Relaxed structures from a DFT study of Mo on Si's site in SiC (P63mc)

They can include metastable forms and reference structures, such as a clean host or a free molecule. Learned potentials proposed many of the starting structures, and made any amorphous part.

A periodic cell (C80MoSi79, net moment 2 μB), relaxed in HSE06:
160
Lattice="-6.1558 10.6622 0 7.6948 -2.6655 -10.0772 -12.3116 -5.3311 0" pbc="T T T"
Si -3.075 -5.331 -10.075
Si -7.694 -2.664 -10.075
Si -4.615 -2.666 -10.076
Si 4.615 -2.669 -10.074
Si 3.075 0 -10.074
Si -10.771 2.665 -10.075
Si -1.54 2.665 -10.063
C -6.156 -5.333 -8.19
C -3.076 -5.331 -8.187
C -7.69 -2.664 -8.188
C -4.616 -2.669 -8.189
C -1.539 -2.667 -8.191
C 1.536 -2.667 -8.193
C 4.614 -2.667 -8.185
C -9.232 0.001 -8.189
C -6.156 0 -8.189
C -3.082 -0.014 -8.202
C 0.001 -0.013 -8.203
C 3.077 -0.002 -8.185
C -10.77 2.669 -8.188
C -7.699 2.667 -8.192
C -4.631 2.669 -8.203
C 1.552 2.669 -8.202
C -6.157 5.33 -8.19
C -3.089 5.338 -8.203
C 0.01 5.34 -8.202
C -1.54 2.665 -8.144
Si -4.615 -6.217 -7.558
Si -6.153 -3.557 -7.558
Si -3.077 -3.555 -7.558
Si -0.001 -3.555 -7.559
Si -7.694 -0.889 -7.558
Si -4.621 -0.896 -7.558
Si -1.54 -0.89 -7.562
Si 1.54 -0.895 -7.559
Si 4.618 -0.889 -7.557
Si -9.236 1.778 -7.558
Si -6.165 1.777 -7.56
Si -3.116 1.755 -7.579
Si 0.036 1.756 -7.579
Si 3.086 1.777 -7.559
Si -7.696 4.442 -7.558
Si -4.619 4.442 -7.562
Si 1.54 4.443 -7.562
Si -1.539 4.484 -7.579
Si -3.083 7.111 -7.559
Si 0.004 7.115 -7.558
C -7.692 -6.22 -5.663
C -9.203 -3.556 -5.665
C -6.151 -3.563 -5.664
C -3.075 -3.554 -5.663
C -10.771 -0.888 -5.666
C -7.696 -0.89 -5.664
C -4.634 -0.916 -5.664
C -1.54 -0.89 -5.665
C 1.551 -0.908 -5.665
C -3.222 1.694 -5.714
C 0.14 1.698 -5.714
C -12.299 1.805 -5.664
C -9.242 1.779 -5.663
C -6.189 1.775 -5.665
C -7.697 4.442 -5.662
C -4.62 4.442 -5.665
C -10.767 4.451 -5.663
C -1.538 4.603 -5.714
C -6.157 7.107 -5.664
C -3.089 7.126 -5.665
Mo -1.54 2.664 -5.135
Si -6.155 -5.334 -5.039
Si -10.73 -2.668 -5.037
Si -7.679 -2.667 -5.04
Si -4.62 -2.681 -5.038
Si -1.539 -2.669 -5.039
Si -12.293 0.037 -5.037
Si -9.232 0.002 -5.041
Si -6.161 -0.003 -5.041
Si -3.103 -0.036 -5.036
Si 0.02 -0.031 -5.036
Si 3.082 -0.003 -5.042
Si -10.768 2.68 -5.038
Si -7.711 2.667 -5.038
Si -4.661 2.662 -5.036
Si -9.232 5.334 -5.039
Si -6.16 5.331 -5.039
Si -3.095 5.363 -5.036
Si -4.619 7.995 -5.038
Si -1.54 8 -5.041
C -9.234 -5.332 -3.153
C -7.692 -2.665 -3.152
C -9.233 0 -3.153
C -6.156 0 -3.153
C -13.852 2.665 -3.152
C -10.767 -2.665 -3.149
C -4.617 -2.671 -3.148
C -12.309 0.004 -3.149
C -3.081 -0.006 -3.148
C 0.001 -0.004 -3.149
C -10.771 2.669 -3.148
C -7.7 2.667 -3.148
C -4.623 2.665 -3.148
C -1.54 2.665 -3.067
C -12.312 5.33 -3.149
C -9.234 5.332 -3.149
C -6.157 5.331 -3.148
C -3.081 5.333 -3.148
C -7.695 7.995 -3.148
C -4.618 7.996 -3.15
Si -10.773 -4.442 -2.52
Si -7.696 -4.442 -2.523
Si -12.305 -1.774 -2.508
Si -9.23 -1.777 -2.519
Si -6.155 -1.778 -2.522
Si -3.079 -1.781 -2.517
Si -13.851 0.888 -2.52
Si -10.77 0.89 -2.52
Si -7.695 0.887 -2.523
Si -4.618 0.888 -2.519
Si -1.54 0.88 -2.506
Si -15.39 3.554 -2.521
Si -12.313 3.553 -2.521
Si -9.235 3.557 -2.515
Si -6.16 3.554 -2.517
Si -3.085 3.557 -2.506
Si -10.772 6.216 -2.516
Si -7.697 6.219 -2.516
Si -4.618 6.221 -2.518
Si -6.154 8.884 -2.518
C -10.774 -4.441 -0.626
C -12.304 -1.774 -0.613
C -9.232 -1.777 -0.625
C -6.158 -1.777 -0.63
C -13.849 0.887 -0.624
C -10.771 0.886 -0.628
C -7.695 0.885 -0.631
C -4.617 0.888 -0.624
C -1.54 0.879 -0.612
C -15.389 3.554 -0.626
C -12.313 3.553 -0.627
C -9.235 3.556 -0.618
C -6.158 3.554 -0.625
C -3.086 3.558 -0.612
C -13.854 6.221 -0.63
C -10.773 6.217 -0.618
C -7.697 6.219 -0.618
C -4.615 6.222 -0.626
C -9.235 8.883 -0.625
C -6.152 8.886 -0.626
Si -7.695 -2.666 -0.003
Si -9.233 -0.001 -0.003
Si -6.157 -0.001 -0.004
Si -13.851 2.664 -0.002
Si -10.775 2.66 -0.008
Si -7.695 2.66 -0.008
Si -1.539 2.664 -0.004
Si -15.392 5.332 -0.004
Si -12.319 5.331 -0.009
Si -6.15 5.333 -0.007
Si -10.778 7.999 -0.008
Si -7.691 8 -0.007
Si -4.615 7.998 -0.001
